Relaxed structures from a DFT study of Al on Hf's site in a stack of amorphous HfO2 and amorphous SiO2 between TiN(001) electrodes with 1.7 more O per nm²

They can include metastable forms and reference structures, such as a clean host or a free molecule. Learned potentials proposed many of the starting structures, and made any amorphous part.

A periodic cell (Hf35N65O122Si24Ti65), relaxed in HSE06:
311
Lattice="10.79 0 0 0 10.79 0 -0.2897 2.055 31.5144" pbc="T T T"
N 10.551 1.132 0.04
N 1.418 3.575 0.039
N 6.363 0.289 0.072
N 3.905 1.944 0.071
N 8.044 2.757 0.141
N 5.526 4.427 0.056
N 9.686 5.285 0.12
N 7.177 6.86 0.13
N 0.552 7.728 0.059
N 4.658 8.551 0.098
N 8.855 9.417 0.068
N 2.24 10.244 0.1
Ti 4.313 10.616 0.126
Ti 5.938 2.307 0.214
Ti 3.459 4.04 0.185
Ti 1.022 5.701 0.185
Ti 5.059 6.502 0.189
Ti 2.622 8.119 0.186
N 8.453 0.693 2.125
Ti 10.548 1.087 2.12
N 1.799 1.522 2.111
Ti 3.846 1.907 2.146
Ti 8.099 2.75 2.129
N 10.114 3.179 2.092
N 3.463 4.001 2.143
N 7.618 4.817 2.12
N 0.96 5.665 2.13
Ti 3.049 6.074 2.114
N 5.129 6.501 2.144
Ti 7.226 6.909 2.127
N 9.274 7.339 2.104
N 2.614 8.169 2.136
N 6.793 8.993 2.099
N 0.132 9.827 2.081
Ti 2.188 10.3 2.147
N 4.304 10.646 2.142
Ti 6.395 0.292 2.171
N 5.964 2.343 2.156
Ti 1.348 3.51 2.172
Ti 5.612 4.429 2.2
Ti 9.616 5.259 2.162
Ti 0.502 7.8 2.185
Ti 4.746 8.591 2.189
Ti 8.844 9.399 2.16
N 10.522 1.113 4.24
Ti 5.947 2.299 4.199
N 8.034 2.767 4.247
N 1.384 3.584 4.225
Ti 3.444 4.032 4.224
N 5.532 4.423 4.247
N 9.685 5.246 4.223
Ti 1.016 5.689 4.214
Ti 5.076 6.517 4.199
N 7.204 6.906 4.24
N 0.546 7.755 4.219
Ti 2.602 8.132 4.249
N 4.713 8.575 4.248
Ti 6.82 9.025 4.231
N 8.867 9.407 4.222
N 6.379 11.05 4.249
Ti 8.4 0.712 4.331
Ti 1.839 1.526 4.322
N 3.863 1.936 4.268
Ti 10.104 3.186 4.287
Ti 7.601 4.805 4.298
N 3.053 6.089 4.262
Ti 9.3 7.299 4.292
Ti 0.115 9.824 4.256
N 2.212 10.248 4.256
Ti 4.334 10.654 4.263
Ti 10.543 1.079 6.346
N 5.949 2.339 6.337
Ti 1.338 3.571 6.305
N 3.451 4.018 6.31
Ti 5.567 4.45 6.284
Ti 9.643 5.266 6.274
N 0.97 5.68 6.34
N 5.128 6.502 6.302
Ti 0.576 7.781 6.273
N 2.647 8.167 6.334
Ti 4.74 8.556 6.296
Ti 8.87 9.378 6.294
Ti 6.371 11.038 6.331
N 8.445 0.683 6.365
N 1.795 1.534 6.372
Ti 3.855 1.965 6.425
Ti 8.014 2.781 6.4
N 10.081 3.177 6.39
N 7.611 4.835 6.365
Ti 3.119 6.081 6.416
Ti 7.15 6.891 6.393
N 9.276 7.321 6.378
N 6.803 8.993 6.391
N 0.142 9.819 6.386
Ti 2.21 10.269 6.372
N 4.297 10.646 6.358
Ti 3.441 4.048 8.345
N 5.51 4.431 8.34
Ti 4.4 10.579 8.341
Ti 8.379 0.675 8.399
Ti 1.76 1.576 8.398
Ti 5.913 2.321 8.408
Ti 10.113 3.266 8.402
N 1.348 3.626 8.42
Ti 7.585 4.759 8.413
N 9.687 5.238 8.383
Ti 0.928 5.702 8.393
Ti 5.134 6.535 8.376
Ti 9.365 7.282 8.424
N 0.569 7.765 8.406
Ti 2.615 8.16 8.379
N 4.762 8.587 8.365
N 8.892 9.392 8.378
Ti 0.063 9.752 8.437
N 10.535 1.104 8.52
N 3.845 1.928 8.519
N 3.053 6.103 8.499
N 7.222 6.905 8.509
Ti 6.852 9.068 8.524
N 6.362 11.054 8.463
N 8.015 2.753 8.591
N 2.267 10.241 8.661
O 8.507 0.691 10.447
O 5.829 2.479 10.442
O 2.885 8.092 10.39
O 0.196 9.901 10.424
O 3.119 4.038 10.535
O 7.566 4.775 10.456
O 1.01 5.81 10.525
O 5.18 6.479 10.504
O 9.229 7.115 10.488
O 1.66 1.924 10.558
O 10.089 3.057 10.643
Hf 3.251 6.127 10.635
O 7.144 8.914 10.551
Hf 3.843 2.112 10.655
Hf 7.168 6.794 10.678
Hf 7.766 2.778 10.878
Hf 10.581 1.009 11.024
Hf 2.159 9.817 10.994
O 3.958 10.857 11.185
Hf 1.027 3.947 11.354
Hf 10.478 7.076 11.985
Hf 7.904 10.148 12.001
O 1.378 8.186 12.342
O 1.297 11.109 12.447
O 6.819 1.138 12.451
O 10.511 5.06 12.593
O 2.669 5.543 12.596
O 9.423 1.086 12.669
O 3.872 2.162 12.71
O 9.36 8.806 12.709
O 7.963 3.48 12.805
O 7.135 6.674 12.805
O 6.102 9.515 12.899
O 5.1 4.475 13.142
Hf 4.942 11.22 13.162
O 1.419 3.162 13.404
Hf 6.85 4.854 13.784
Hf 2.287 7.176 13.808
O 4.129 7.8 13.936
Hf 3.396 3.93 13.955
Hf 8.074 1.765 14.054
O 10.525 6.994 14.14
Hf 1.818 1.093 14.249
Hf 6.145 7.933 14.17
O 3.329 10.419 14.206
O 8.212 10.406 14.379
Hf 10.649 4.78 14.595
Hf 9.808 8.993 14.722
O 5.946 11.657 14.922
O 9.691 2.982 15.004
O 1.817 5.501 15.006
O 0.187 10.739 14.958
O 3.514 2.117 15.065
O 6.798 3.255 15.146
O 6.056 6.178 15.192
O 8.019 8.113 15.436
O 1.725 8.375 15.37
O 8.576 5.229 15.453
O 4.231 4.277 15.811
O 5.564 9.116 15.763
Hf 3.553 9.214 15.933
O 8.227 1.474 16.175
O 1.294 1.962 16.204
Hf 5.126 2.323 16.243
Hf 7.143 10.364 16.267
Hf 10.269 1.105 16.549
O 3.502 7.099 16.546
Hf 8.246 3.534 16.704
O -0.016 5.334 16.725
O 10.326 7.919 16.688
Hf 1.425 6.843 16.827
Hf 5.015 5.763 16.862
Hf 8.636 6.741 16.902
O 9.176 10.119 16.948
O 3.168 10.798 16.945
O 6.258 3.895 17.504
O 6.144 11.661 17.531
O 9.876 2.783 17.685
O 6.725 6.792 17.669
Hf 2.28 1.515 17.964
O 4.112 2.527 18.079
O 0.515 11.042 18.103
O 8.696 4.982 18.228
O 1.46 8.423 18.243
O 6.979 9.372 18.159
Hf 10.312 9.22 18.417
Hf 0.096 4.281 18.562
O 1.643 5.745 18.604
O 4.174 8.996 18.715
O 4.493 6.226 18.772
O 1.495 3.059 19.006
O 9.123 7.458 18.971
Hf 5.777 7.945 19.089
O 7.552 2.099 19.276
Hf 5.842 3.048 19.296
Hf 7.039 10.986 19.37
Hf 2.522 9.131 19.782
O 9.006 10.322 19.949
O 2.724 11.297 19.89
Hf 2.961 5.692 20.106
Hf 8.437 5.904 20.113
O 5.317 11.994 20.149
O 0.432 9.289 20.402
O 7.062 4.314 20.535
O 10.177 4.762 20.521
O 4.613 4.458 20.609
O 6.336 6.658 20.627
O 6.339 9.38 20.66
O 2.995 7.513 20.757
Si 3.919 11.68 20.908
Si 10.01 10.021 21.213
Si 5.908 5.214 21.269
O 1.743 5.024 21.544
O 4.145 10.238 21.657
O 3.734 2.112 21.946
Si 0.295 4.501 21.94
O 8.435 6.215 22.03
O 10.583 11.301 21.97
Si 5.691 9.812 22.072
O 0.317 2.941 22.317
O 9.301 9.066 22.313
O 6.522 11.121 22.559
O 5.77 5.164 22.859
Si 0.427 1.527 23.042
O 10.392 5.189 23.231
O 5.636 8.732 23.255
O 1.964 11.916 23.38
Si 3.366 1.894 23.536
O 6.578 2.778 23.535
Si 8.945 5.875 23.509
O 0.653 8.455 23.65
Si 9.827 8.635 23.798
Si 6.224 12.034 23.887
Si 6.424 4.301 24.083
O 3.189 9.189 24.064
O 4.62 11.861 24.159
O 7.893 4.938 24.326
O 9.135 7.272 24.291
O 3.208 3.2 24.466
Si 4.617 8.56 24.499
O 10.48 12.174 24.469
O 4.342 7.002 24.82
Si 1.763 8.872 24.754
O 9.552 9.78 24.894
O 7.086 11.485 25.095
O 5.421 4.268 25.36
O 1.248 10.198 25.496
Si -0.216 10.897 25.487
Si 3.875 3.918 25.777
O 1.974 7.651 25.798
O 5.139 9.19 25.893
O 2.994 5.231 26.093
Si 3.311 6.785 26.075
Si 7.17 11.58 26.718
O 7.874 2.208 27.018
O 10.271 11.346 26.974
O 3.771 3.119 27.165
O 7.887 10.213 27.204
O 5.64 11.717 27.238
O 4.023 7.366 27.416
Si 4.932 8.72 27.457
O 8.23 4.813 27.646
O 8.695 7.501 27.673
O 1.705 12.45 27.666
O 10.182 3.002 27.87
Si 8.586 3.266 28.028
Si 0.13 12.363 28.063
O 6.335 8.466 28.168
Si 7.919 8.883 28.158
O 4.177 9.881 28.317
Si 2.843 2.552 28.384
Si 8.549 6.125 28.582
Si 5 11.265 28.651
O 3.928 12.389 29.226
O 2.105 3.517 29.425
O 8.092 2.923 29.521
O 9.798 5.648 29.514
O 8.66 9.286 29.53
O -0.067 11.808 29.543
O 7.34 6.506 29.598
O 6.221 11.048 29.639
Ti 8.129 2.774 31.33
Ti 1.65 3.59 31.281
Ti 9.887 5.271 31.33
Ti 8.97 9.334 31.327
Ti 7.256 6.834 31.387
Ti -0.186 11.866 31.375
N 2.757 8.139 31.472
Ti 6.512 11.11 31.481

A periodic cell (AlHf34N65O122Si24Ti65), relaxed in HSE06:
311
Lattice="10.79 0 0 0 10.79 0 -0.2897 2.055 31.5144" pbc="T T T"
N 10.572 1.147 0.029
N 1.436 3.586 0.025
N 0.569 7.74 0.048
N 6.383 0.303 0.066
N 3.922 1.954 0.059
N 8.062 2.766 0.141
N 5.544 4.441 0.051
N 9.706 5.295 0.117
N 7.198 6.871 0.129
N 4.676 8.565 0.099
N 8.871 9.424 0.062
N 2.254 10.253 0.077
Ti 4.328 10.637 0.112
Ti 5.958 2.316 0.208
Ti 3.478 4.046 0.175
Ti 1.043 5.721 0.178
Ti 5.073 6.512 0.179
Ti 2.645 8.137 0.176
N 8.476 0.705 2.12
Ti 10.574 1.097 2.101
N 1.817 1.533 2.104
Ti 3.856 1.923 2.138
N 5.983 2.358 2.148
Ti 8.13 2.762 2.13
N 10.134 3.192 2.088
N 3.483 4.014 2.137
N 7.639 4.829 2.118
N 0.979 5.679 2.126
Ti 3.069 6.084 2.105
N 5.15 6.514 2.14
Ti 7.249 6.922 2.124
N 9.295 7.351 2.105
N 2.634 8.182 2.127
N 6.813 9.005 2.089
N 0.153 9.839 2.072
Ti 2.21 10.317 2.135
N 4.323 10.658 2.132
Ti 6.412 0.302 2.163
Ti 1.368 3.521 2.164
Ti 5.627 4.446 2.193
Ti 9.639 5.275 2.151
Ti 0.519 7.811 2.179
Ti 4.772 8.598 2.184
Ti 8.861 9.415 2.154
N 10.542 1.126 4.236
Ti 5.973 2.312 4.191
N 8.056 2.78 4.237
N 1.409 3.602 4.22
Ti 3.473 4.045 4.218
N 5.554 4.436 4.241
N 9.707 5.257 4.22
Ti 1.037 5.718 4.204
Ti 5.097 6.533 4.214
N 7.229 6.922 4.24
N 0.566 7.769 4.215
Ti 2.617 8.151 4.25
N 4.736 8.591 4.239
Ti 6.848 9.043 4.206
N 8.89 9.42 4.224
Ti 0.134 9.826 4.239
N 2.234 10.26 4.247
N 6.405 11.061 4.244
Ti 8.424 0.733 4.332
Ti 1.856 1.527 4.319
N 3.885 1.949 4.255
Ti 10.126 3.203 4.284
Ti 7.62 4.809 4.296
N 3.075 6.105 4.251
Ti 9.327 7.308 4.301
Ti 4.36 10.67 4.257
N 5.977 2.353 6.334
Ti 1.357 3.582 6.298
N 3.475 4.036 6.303
Ti 5.597 4.472 6.28
Ti 9.666 5.283 6.282
N 0.991 5.7 6.337
N 5.152 6.514 6.305
Ti 0.589 7.798 6.268
N 2.672 8.185 6.327
Ti 4.788 8.565 6.29
Ti 8.869 9.388 6.298
N 4.318 10.662 6.345
Ti 6.391 11.049 6.322
N 8.474 0.694 6.363
Ti 10.582 1.097 6.356
N 1.819 1.552 6.366
Ti 3.858 1.987 6.402
Ti 8.056 2.786 6.368
N 10.106 3.193 6.393
N 7.638 4.85 6.377
Ti 3.139 6.091 6.401
Ti 7.179 6.915 6.382
N 9.296 7.337 6.386
N 6.828 9.006 6.391
N 0.162 9.834 6.386
Ti 2.235 10.295 6.358
Ti 3.469 4.077 8.34
N 5.538 4.446 8.335
Ti 4.427 10.601 8.317
Ti 8.394 0.703 8.399
Ti 1.793 1.588 8.393
Ti 5.959 2.346 8.403
Ti 10.135 3.292 8.414
N 1.373 3.65 8.396
Ti 7.61 4.754 8.436
N 9.713 5.253 8.39
Ti 0.961 5.732 8.399
Ti 5.17 6.55 8.372
Ti 9.371 7.287 8.441
N 0.589 7.783 8.404
Ti 2.637 8.188 8.365
N 4.802 8.611 8.351
N 8.905 9.406 8.387
Ti 0.083 9.758 8.447
N 6.39 11.059 8.447
N 10.557 1.121 8.525
N 3.886 1.952 8.498
N 3.084 6.128 8.5
N 7.238 6.919 8.539
N 8.046 2.77 8.579
Ti 6.877 9.081 8.62
N 2.296 10.265 8.623
O 2.97 8.148 10.325
O 8.483 0.709 10.432
O 5.896 2.467 10.392
O 0.239 9.918 10.402
O 1.7 1.953 10.537
O 3.158 4.085 10.474
O 7.586 4.759 10.469
O 1.041 5.853 10.501
O 5.213 6.473 10.488
O 9.225 7.116 10.495
O 10.115 3.089 10.649
O 7.113 8.913 10.585
Hf 3.882 2.145 10.652
Hf 3.272 6.181 10.671
Hf 7.195 6.76 10.778
Hf 10.587 1.04 10.99
Hf 7.791 2.748 10.987
Hf 2.199 9.843 11.016
O 3.944 10.936 11.243
Hf 1.086 3.997 11.386
Hf 10.544 7.137 11.962
Hf 7.867 10.208 12.073
O 1.488 8.225 12.244
O 1.248 11.153 12.408
O 6.817 1.209 12.514
O 2.671 5.517 12.548
O 9.373 1.133 12.603
O 4.128 2.411 12.608
O 10.577 5.126 12.617
O 9.326 8.825 12.681
O 7.959 3.515 12.902
O 7.118 6.665 12.896
O 6.076 9.578 13.025
Hf 4.868 11.382 13.311
O 1.48 3.16 13.359
O 5.193 4.694 13.544
O 4.19 7.563 13.748
Hf 2.268 7.234 13.822
Hf 3.445 3.993 14.002
O -0.025 7.234 14.035
Hf 8.138 1.803 14.14
Hf 7.05 4.859 14.071
Hf 6.037 7.929 14.147
O 3.252 10.421 14.133
Hf 1.778 1.031 14.224
O 8.221 10.451 14.334
Hf -0.095 4.536 14.597
Hf 9.795 8.952 14.713
O 3.57 2.044 14.827
O 9.95 2.692 14.861
O 1.879 5.502 14.933
O 0.225 10.626 14.934
O 5.941 11.674 15.039
O 8.861 5.409 15.139
O 6.995 3.315 15.479
O 7.931 8.237 15.467
O 1.899 8.365 15.465
O 6.403 6.225 15.629
O 5.433 9.089 15.798
O 4.131 4.113 16.002
O 8.31 1.323 16.17
Hf 7.144 10.29 16.215
O 1.379 1.87 16.262
Hf 4.807 2.097 16.434
Hf 3.54 9.177 16.423
O 3.551 6.934 16.543
Hf 10.32 11.824 16.495
O 0.198 4.978 16.633
O 10.262 7.643 16.589
Hf 8.392 6.619 16.728
Hf 1.441 6.678 16.769
O 9.227 9.988 16.86
O 3.546 11.164 16.886
Hf 5.017 5.614 17
Hf 7.807 2.894 17.432
O 6.368 11.844 17.544
O 9.779 2.542 17.819
O 5.962 3.843 17.829
O 1.5 8.427 18.047
O 0.544 10.911 18.035
Hf 2.148 1.393 18.128
O 8.634 4.821 18.059
O 6.77 6.678 18.177
O 6.802 9.432 18.172
O 3.937 2.471 18.344
Hf 10.317 9.015 18.288
Hf 0.012 4.171 18.481
O 3.967 8.996 18.472
O 1.499 5.747 18.628
O 4.368 6.211 18.803
O 9.159 7.378 18.88
O 1.372 2.941 19.059
Hf 5.521 7.955 19.218
O 7.393 2.236 19.396
Hf 7.072 10.955 19.423
Al 2.32 9.064 19.546
Hf 5.448 3.048 19.595
Hf 8.292 5.866 19.891
O 9.043 10.332 19.863
O 2.697 10.926 19.882
Hf 2.788 5.908 20.142
O 5.261 11.799 20.105
O 0.497 9.234 20.21
O 10.002 4.7 20.403
O 6.739 4.547 20.483
O 2.868 7.765 20.564
O 4.317 4.508 20.732
O 6.38 9.373 20.683
Si 3.88 11.407 20.893
O 5.663 6.894 20.954
Si 10.138 10.018 21.06
Si 5.601 5.354 21.353
O 1.535 5.166 21.498
O 3.708 1.983 21.788
Si 0.129 4.514 21.828
O 8.224 6.296 21.816
O 4.234 10.15 21.817
O -0.05 11.307 21.79
Si 5.785 9.777 22.141
O 9.435 9.107 22.198
O 0.282 2.968 22.251
O 6.63 11.116 22.549
Si 0.447 1.535 22.935
O 5.559 5.09 22.924
O 10.157 5.191 23.068
Si 8.759 5.963 23.303
O 1.976 11.963 23.346
Si 3.398 1.904 23.428
O 5.768 8.759 23.38
O 6.631 2.787 23.504
O 0.681 8.387 23.656
Si 9.862 8.644 23.698
Si 6.273 12.043 23.853
Si 6.366 4.292 24.074
O 9.034 7.333 24.097
O 3.233 9.158 24.087
O 4.659 11.894 24.068
O 7.772 5.057 24.223
O 10.461 12.128 24.336
O 3.262 3.227 24.352
Si 4.667 8.561 24.547
Si 1.791 8.844 24.744
O 9.563 9.763 24.819
O 4.404 7 24.869
O 7.084 11.494 25.096
O 5.443 4.189 25.404
O 1.254 10.192 25.439
Si -0.211 10.889 25.399
Si 3.87 3.885 25.731
O 2.008 7.644 25.817
O 5.131 9.2 25.957
O 3.019 5.215 26.07
Si 3.341 6.77 26.093
Si 7.163 11.574 26.717
O 10.267 11.365 26.882
O 7.862 2.2 27.034
O 3.712 3.058 27.098
O 7.888 10.208 27.198
O 5.633 11.697 27.239
O 4.032 7.342 27.457
Si 4.928 8.705 27.505
O 8.244 4.811 27.638
O 8.695 7.501 27.664
O 1.694 12.392 27.686
O 10.185 2.986 27.855
Si 8.593 3.264 28.02
Si 0.109 12.331 28.028
O 6.34 8.466 28.208
Si 7.923 8.881 28.153
Si 2.83 2.524 28.362
O 4.181 9.866 28.376
Si 8.56 6.124 28.57
Si 5.005 11.261 28.661
O 3.937 12.397 29.219
O 2.112 3.512 29.4
O 8.109 2.94 29.522
O 9.815 5.657 29.502
O 8.678 9.285 29.522
O -0.111 11.78 29.512
O 7.358 6.498 29.598
O 6.237 11.066 29.641
Ti 8.148 2.792 31.325
Ti 1.666 3.591 31.252
Ti 9.913 5.288 31.314
Ti 8.984 9.343 31.311
Ti -0.171 11.857 31.349
Ti 7.272 6.839 31.382
N 2.779 8.153 31.467
Ti 6.534 11.127 31.479

A periodic cell (AlHf34N65O122Si24Ti65), relaxed in HSE06:
311
Lattice="10.79 0 0 0 10.79 0 -0.2897 2.055 31.5144" pbc="T T T"
N 10.584 1.16 0.036
N 1.435 3.583 0.032
N 6.387 0.295 0.075
N 3.925 1.955 0.079
N 5.542 4.435 0.06
N 9.705 5.297 0.13
N 7.198 6.871 0.138
N 0.569 7.737 0.056
N 4.679 8.554 0.107
N 8.861 9.415 0.074
N 2.252 10.246 0.067
Ti 4.317 10.632 0.139
Ti 5.965 2.314 0.213
N 8.047 2.756 0.154
Ti 3.478 4.036 0.19
Ti 1.038 5.73 0.193
Ti 5.07 6.51 0.193
Ti 2.646 8.133 0.185
N 8.475 0.7 2.123
Ti 10.573 1.093 2.102
N 1.815 1.528 2.102
Ti 3.831 1.923 2.148
Ti 8.15 2.759 2.142
N 10.131 3.19 2.098
N 3.48 4.011 2.149
N 7.636 4.824 2.127
N 0.975 5.675 2.14
Ti 3.063 6.076 2.12
Ti 7.246 6.925 2.139
N 9.292 7.347 2.119
N 2.631 8.175 2.133
N 6.81 9.001 2.1
N 0.147 9.834 2.073
Ti 2.219 10.316 2.149
N 4.325 10.653 2.137
Ti 6.404 0.289 2.177
N 5.98 2.351 2.151
Ti 1.364 3.517 2.18
Ti 5.625 4.443 2.205
Ti 9.636 5.277 2.155
N 5.146 6.506 2.153
Ti 0.51 7.797 2.191
Ti 4.779 8.585 2.198
Ti 8.851 9.405 2.158
N 10.541 1.119 4.236
Ti 5.98 2.313 4.221
N 8.053 2.774 4.24
N 1.402 3.603 4.236
Ti 3.471 4.039 4.218
N 9.703 5.255 4.235
Ti 1.034 5.723 4.207
Ti 5.083 6.521 4.217
N 0.563 7.762 4.231
Ti 6.835 9.025 4.239
N 8.889 9.413 4.236
Ti 0.135 9.805 4.208
N 2.229 10.247 4.24
Ti 4.347 10.672 4.212
N 6.398 11.052 4.249
Ti 8.429 0.732 4.339
Ti 1.835 1.523 4.317
N 3.882 1.945 4.253
Ti 10.115 3.208 4.298
N 5.547 4.433 4.255
Ti 7.611 4.804 4.302
N 3.069 6.099 4.275
N 7.22 6.916 4.255
Ti 9.325 7.299 4.326
Ti 2.616 8.142 4.264
N 4.728 8.585 4.252
N 5.971 2.349 6.333
Ti 1.356 3.574 6.305
N 3.467 4.03 6.317
Ti 5.576 4.476 6.294
Ti 9.675 5.28 6.306
N 5.139 6.512 6.328
Ti 0.585 7.793 6.284
Ti 4.769 8.555 6.3
Ti 8.867 9.375 6.32
Ti 2.217 10.299 6.311
Ti 6.413 11.039 6.315
N 8.472 0.685 6.36
Ti 10.565 1.082 6.363
N 1.81 1.545 6.358
Ti 3.856 1.991 6.401
Ti 8.048 2.78 6.375
N 10.102 3.186 6.403
N 7.63 4.841 6.386
N 0.983 5.696 6.363
Ti 3.12 6.07 6.448
Ti 7.171 6.909 6.401
N 9.291 7.33 6.402
N 2.663 8.178 6.354
N 6.818 8.996 6.412
N 0.16 9.822 6.39
N 4.317 10.66 6.353
N 5.523 4.445 8.347
Ti 4.386 10.593 8.33
Ti 8.405 0.677 8.384
Ti 1.79 1.529 8.37
Ti 5.957 2.314 8.395
Ti 10.132 3.297 8.421
N 1.362 3.649 8.416
Ti 3.447 4.081 8.367
Ti 7.583 4.747 8.441
N 9.707 5.244 8.41
Ti 0.965 5.735 8.433
Ti 5.117 6.541 8.41
Ti 9.382 7.293 8.444
N 0.584 7.772 8.424
Ti 2.619 8.228 8.417
N 4.764 8.61 8.387
N 8.923 9.395 8.4
N 2.277 10.269 8.392
N 6.371 11.047 8.44
N 10.556 1.087 8.539
N 3.869 1.94 8.468
N 7.223 6.904 8.542
Ti 0.143 9.74 8.495
N 8.043 2.756 8.584
N 3.062 6.135 8.578
Ti 6.843 9.08 8.57
O 5.883 2.443 10.361
O 0.481 9.9 10.438
O 8.484 11.447 10.403
O 1.683 1.93 10.543
O 3.137 4.077 10.545
O 7.563 4.752 10.467
O 5.166 6.499 10.515
O 9.228 7.082 10.548
O 2.79 8.171 10.458
Hf 3.849 2.105 10.585
O 10.1 3.06 10.627
O 1.006 5.823 10.6
O 7.118 8.905 10.565
Hf 3.225 6.205 10.748
Hf 7.165 6.767 10.726
Hf 10.576 0.991 10.93
Hf 7.783 2.736 10.954
O 3.894 10.887 11.135
Hf 1.069 3.91 11.392
Hf 2.216 9.749 11.62
Hf 7.855 10.192 12.01
Hf 10.45 6.979 12.063
O 6.785 1.178 12.452
O 4.242 2.326 12.531
O 0.998 11.181 12.49
O 9.297 1.171 12.561
O 1.349 8.047 12.621
O 9.373 8.877 12.65
O 10.539 4.986 12.686
O 2.592 5.436 12.692
O 7.918 3.538 12.867
O 7.136 6.684 12.871
O 6.076 9.573 12.953
O 5.123 4.645 13.133
Hf 4.856 11.3 13.211
O 1.598 2.965 13.254
O 4.188 7.577 13.454
O 3.055 10.339 13.607
Hf 3.496 3.785 13.78
Hf 6.83 4.869 13.913
Hf 2.422 7.073 14.022
Hf 8.064 1.81 14.064
Hf 5.985 7.928 14.109
Hf 1.693 1.045 14.246
O 10.082 6.94 14.184
O 8.199 10.43 14.368
O 3.587 1.845 14.723
Hf 10.374 4.835 14.704
Hf 9.679 8.976 14.657
O 9.772 2.876 14.893
O 5.903 11.565 14.944
O 0.079 10.688 15.021
O 1.486 5.567 15.122
O 6.655 3.207 15.248
O 5.953 6.209 15.263
O 1.774 8.442 15.424
O 7.881 8.223 15.543
O 8.395 5.119 15.594
O 5.276 9.067 15.746
O 4.071 4.078 15.766
O 8.162 1.468 16.148
O 1.297 1.958 16.207
Hf 7.045 10.274 16.191
Hf 4.88 2.086 16.276
O 3.372 6.902 16.322
Hf 10.188 1.163 16.514
Hf 3.429 9.163 16.556
O 10.228 8.029 16.68
O 3.314 11.109 16.742
O 10.5 5.495 16.843
Hf 4.901 5.628 16.832
Hf 1.256 6.872 16.832
Hf 7.918 3.365 16.998
Hf 8.541 6.729 16.952
O 8.982 10.285 17.203
O 6.064 11.568 17.468
O 9.803 2.839 17.64
O 5.993 3.924 17.609
O 6.626 6.733 17.756
Hf 2.137 1.517 18.041
O 1.558 8.605 18.077
O 6.81 9.316 18.131
O 0.468 11.082 18.07
O 3.992 2.479 18.195
O 8.541 4.935 18.335
Hf 10.291 9.272 18.393
O 4.01 9.015 18.509
Hf -0.055 4.334 18.597
O 1.485 5.825 18.616
O 4.322 6.28 18.673
O 7.43 2.213 18.959
O 1.363 3.077 18.984
O 9.09 7.434 18.962
Hf 5.615 7.934 19.078
Hf 7.093 10.96 19.238
Hf 5.632 3.047 19.38
Al 2.391 9.128 19.616
O 2.757 11.02 19.82
O 9.056 10.323 19.954
Hf 2.837 5.909 20.1
Hf 8.299 5.934 20.133
O 5.359 11.891 20.085
O 0.543 9.311 20.285
O 6.911 4.294 20.583
O 4.449 4.575 20.611
O 10.056 4.752 20.55
O 6.208 6.668 20.636
O 2.952 7.758 20.57
O 6.373 9.387 20.604
Si 3.942 11.507 20.836
Si 10.137 10.015 21.165
Si 5.777 5.232 21.296
O 1.623 5.189 21.519
O 3.728 2.041 21.773
O 4.265 10.231 21.753
Si 0.235 4.533 21.933
O -0.115 11.318 21.909
O 8.349 6.254 22.049
Si 5.812 9.819 22.065
O 0.398 2.97 22.283
O 9.457 9.036 22.258
O 6.674 11.125 22.531
O 5.685 5.15 22.885
Si 0.5 1.544 22.997
O 10.305 5.151 23.237
O 5.766 8.75 23.27
O 2.031 11.913 23.329
Si 3.432 1.9 23.406
O 6.672 2.809 23.496
Si 8.902 5.915 23.513
O 0.751 8.449 23.661
Si 9.928 8.639 23.77
Si 6.32 12.057 23.832
O 4.706 11.911 24.041
Si 6.419 4.309 24.081
O 3.288 9.218 24.084
O 3.263 3.215 24.337
O 9.189 7.305 24.271
O 7.839 5.024 24.358
O 10.552 12.192 24.423
Si 4.717 8.572 24.491
O 4.423 7.012 24.796
Si 1.856 8.898 24.757
O 9.624 9.805 24.835
O 7.128 11.512 25.08
O 5.44 4.21 25.365
O 1.312 10.224 25.484
Si -0.154 10.919 25.45
Si 3.872 3.891 25.707
O 2.063 7.678 25.804
O 5.229 9.179 25.901
O 3.031 5.232 26.018
Si 3.386 6.781 26.045
Si 7.198 11.584 26.704
O 10.285 11.359 26.931
O 7.892 2.211 27.03
O 3.717 3.081 27.083
O 7.915 10.213 27.188
O 5.667 11.709 27.22
O 4.103 7.333 27.398
Si 4.984 8.706 27.456
O 8.255 4.818 27.653
O 8.724 7.505 27.676
O 1.702 12.41 27.686
O 10.2 2.997 27.879
Si 8.606 3.271 28.035
Si 0.124 12.344 28.063
O 6.374 8.472 28.197
Si 7.954 8.891 28.152
O 4.208 9.867 28.3
Si 2.848 2.533 28.354
Si 8.573 6.131 28.587
Si 5.021 11.26 28.631
O 3.951 12.391 29.188
O 2.137 3.515 29.404
O 8.111 2.936 29.53
O 9.826 5.658 29.516
O 8.693 9.299 29.524
O -0.093 11.79 29.54
O 7.369 6.506 29.61
O 6.23 11.056 29.637
Ti 1.652 3.579 31.245
Ti 8.14 2.783 31.336
Ti 9.93 5.283 31.327
Ti 8.979 9.351 31.317
Ti 7.269 6.838 31.399
Ti -0.139 11.841 31.387
N 2.778 8.15 31.48
Ti 6.527 11.12 31.475
